Relaxed point defects in Sm3IrGe2 (Pnma)

Each is one defect in a periodic cell, named by the atoms that it adds and removes. Nearby atoms may have rearranged, and its site needn't be the most stable one. Unless it was free, the lattice is the bulk crystal's, which may come from another functional.

One Ir vacancy (Ge24Ir11Sm36, net moment 1.3 μB), relaxed in r2SCAN:
71
Lattice="0 0 11.3673 11.9223 0 0 0 12.9092 0" pbc="T T T"
Ge 2.287 7.53 0.006
Sm 4.504 1.076 0.638
Sm 4.522 5.376 0.619
Sm 4.522 9.685 0.619
Sm 0.671 1.076 1.525
Ir 7.496 1.076 1.476
Sm 0.67 5.372 1.465
Ir 7.508 5.376 1.489
Sm 0.67 9.689 1.465
Ir 7.508 9.685 1.489
Ge 6.109 7.53 2.144
Ge 6.092 3.241 2.168
Ge 6.092 11.82 2.168
Sm 9.239 3.214 2.273
Sm 9.244 7.53 2.256
Sm 9.239 11.847 2.273
Sm 3.273 7.53 3.419
Sm 3.279 3.14 3.458
Ge 0.158 3.227 3.524
Ge 0.158 11.834 3.524
Sm 3.279 11.92 3.458
Ge 0.155 7.53 3.553
Sm 6.615 1.076 4.233
Ir 1.556 5.367 4.204
Sm 6.614 5.381 4.234
Ir 1.556 9.693 4.204
Sm 6.614 9.68 4.234
Sm 10.469 1.076 5.072
Sm 10.495 5.391 5.063
Sm 10.495 9.67 5.063
Ge 3.669 1.076 5.72
Ge 8.244 3.222 5.669
Ge 3.693 5.354 5.675
Ge 8.247 7.53 5.684
Ge 3.693 9.707 5.675
Ge 8.244 11.839 5.669
Sm 1.398 3.244 6.29
Sm 1.451 7.53 6.294
Sm 1.398 11.817 6.29
Sm 5.303 3.205 7.141
Sm 5.294 7.53 7.133
Sm 5.303 11.856 7.141
Ir 10.376 3.224 7.154
Ir 10.388 7.53 7.173
Ir 10.376 11.837 7.154
Ge 11.796 1.076 7.79
Ge 11.776 5.377 7.833
Ge 11.776 9.684 7.833
Sm 8.659 1.076 7.974
Sm 8.643 5.377 7.952
Sm 8.643 9.684 7.952
Sm 2.684 1.076 9.081
Sm 2.672 5.375 9.1
Sm 2.672 9.685 9.1
Ge 5.808 5.377 9.22
Ge 5.808 9.684 9.22
Ge 5.824 1.076 9.253
Ir 4.413 3.224 9.89
Sm 11.276 3.222 9.91
Ir 4.417 7.53 9.874
Sm 11.259 7.53 9.919
Ir 4.413 11.837 9.89
Sm 11.276 11.839 9.91
Sm 7.386 3.231 10.768
Sm 7.386 7.53 10.754
Sm 7.386 11.83 10.768
Ge 9.658 1.076 11.359
Ge 2.264 3.219 11.359
Ge 9.642 5.375 11.361
Ge 9.642 9.686 11.361
Ge 2.264 11.841 11.359
